Relaxed structures: I4/mmm ZrAl3(001) on I4/mmm Sr3Ti2O7(001)

1 cell of ZrAl3(001) on 1 of Sr3Ti2O7(001), with [100] along [010]; the film is strained by −2.5% and −2.5% in the plane and +1.5% along its normal. The learned potential PET-MAD placed the film on the substrate, for up to three pairs of terminations. DFT then relaxed up to 6 Å on each side of the interface, with the rest of the substrate held and the rest of the film rigid, and the same atoms of each slab alone.

The interface (12 Al, 14 O, 6 Sr, 4 Ti and 4 Zr atoms), relaxed in r2SCAN+rVV10:
40
Lattice="3.896 0 0 0 3.896 0 0 0 50.4" pbc="T T F"
O 3.892 3.893 7.37
Sr 1.956 1.951 7.571
Ti 0.005 0.002 9.279
O 3.895 1.946 9.319
O 1.947 3.894 9.319
Sr 1.953 1.949 11.302
O 3.894 3.894 11.287
O 1.948 0 13.227
O 0 1.948 13.227
Ti 0 0 13.256
Sr 1.948 1.948 15.024
O 0 0 15.213
O 1.948 1.948 17.499
Sr 0 0 17.688
O 1.948 0 19.485
O 0 1.948 19.485
Ti 1.948 1.948 19.456
Sr 0 3.895 21.405
O 1.948 1.948 21.47
O 0 1.947 23.43
Ti 1.948 1.947 23.365
O 1.948 3.895 23.43
Sr 3.895 3.895 25.094
O 1.948 1.947 25.544
Zr 1.948 1.946 27.614
Al 0.001 3.894 28.172
Al 0.001 1.946 30.024
Al 1.949 3.894 30.024
Zr 1.949 1.946 32.108
Al 0.001 3.894 32.242
Al 0 1.945 34.379
Al 1.949 3.895 34.38
Al 1.948 1.946 36.572
Zr 0 3.894 36.647
Al 3.891 1.946 38.716
Al 1.944 3.894 38.715
Zr 3.892 3.894 40.793
Al 1.942 1.946 40.87
Al 3.892 1.947 43.024
Al 1.942 3.894 43.026

The strained slab of I4/mmm ZrAl3(001) alone (12 Al and 4 Zr atoms), relaxed in r2SCAN+rVV10:
16
Lattice="3.896 0 0 0 3.896 0 0 0 28.8" pbc="T T F"
Al 3.895 3.892 6.776
Zr 1.947 1.945 6.934
Al 3.895 1.944 8.937
Al 1.947 3.893 8.937
Zr 1.947 1.945 11.003
Al 3.895 3.893 11.097
Al 3.895 1.944 13.293
Al 1.948 3.894 13.294
Al 1.946 1.945 15.486
Zr 3.894 3.893 15.561
Al 3.889 1.945 17.63
Al 1.943 3.892 17.629
Zr 3.89 3.893 19.707
Al 1.941 1.945 19.785
Al 3.891 1.945 21.939
Al 1.941 3.892 21.94

The interface (12 Al, 14 O, 6 Sr, 4 Ti and 4 Zr atoms), relaxed in r2SCAN+rVV10:
40
Lattice="3.896 0 0 0 3.896 0 0 0 50.4" pbc="T T F"
O 3.892 3.893 7.425
Sr 1.956 1.951 7.625
Ti 0.005 0.002 9.334
O 3.895 1.946 9.374
O 1.947 3.894 9.374
O 3.894 3.894 11.342
Sr 1.953 1.949 11.356
Ti 0 0 13.311
O 1.948 0 13.282
O 0 1.948 13.282
Sr 1.948 1.948 15.079
O 0 0 15.268
O 1.948 1.948 17.554
Sr 0 0 17.743
O 1.948 0 19.54
O 0 1.948 19.54
Ti 1.948 1.948 19.511
Sr 0 0 21.463
O 1.949 1.949 21.522
Ti 1.949 1.948 23.429
O 1.949 0.001 23.474
O 0.002 1.949 23.465
Sr 0.001 0.001 25.14
O 1.951 1.95 25.561
Al 1.952 1.952 27.419
Al 0.004 0.005 28.134
Zr 1.953 0.006 30.108
Al 0.005 1.954 30.054
Al 0.005 0.007 32.22
Al 1.953 1.955 32.211
Zr 1.954 0.007 34.297
Al 0.005 1.955 34.376
Al 0.005 0.007 36.564
Al 1.954 1.957 36.565
Al 1.955 0.005 38.69
Zr 0.008 1.954 38.842
Al 0.008 0.007 40.888
Al 1.954 1.954 40.888
Zr 0.005 1.952 42.871
Al 1.953 0.007 43

The strained slab of I4/mmm ZrAl3(001) alone (12 Al and 4 Zr atoms), relaxed in r2SCAN+rVV10:
16
Lattice="3.896 0 0 0 3.896 0 0 0 28.8" pbc="T T F"
Al 0.013 0.013 6.894
Al 1.961 1.961 6.894
Al 0.013 1.961 9.015
Zr 1.961 0.013 9.066
Al 0.013 0.013 11.173
Al 1.962 1.961 11.173
Zr 1.962 0.013 13.237
Al 0.014 1.96 13.316
Al 0.014 0.013 15.505
Al 1.963 1.962 15.506
Al 1.964 0.011 17.631
Zr 0.017 1.959 17.783
Al 0.016 0.013 19.829
Al 1.963 1.96 19.828
Zr 0.014 1.958 21.812
Al 1.961 0.012 21.941
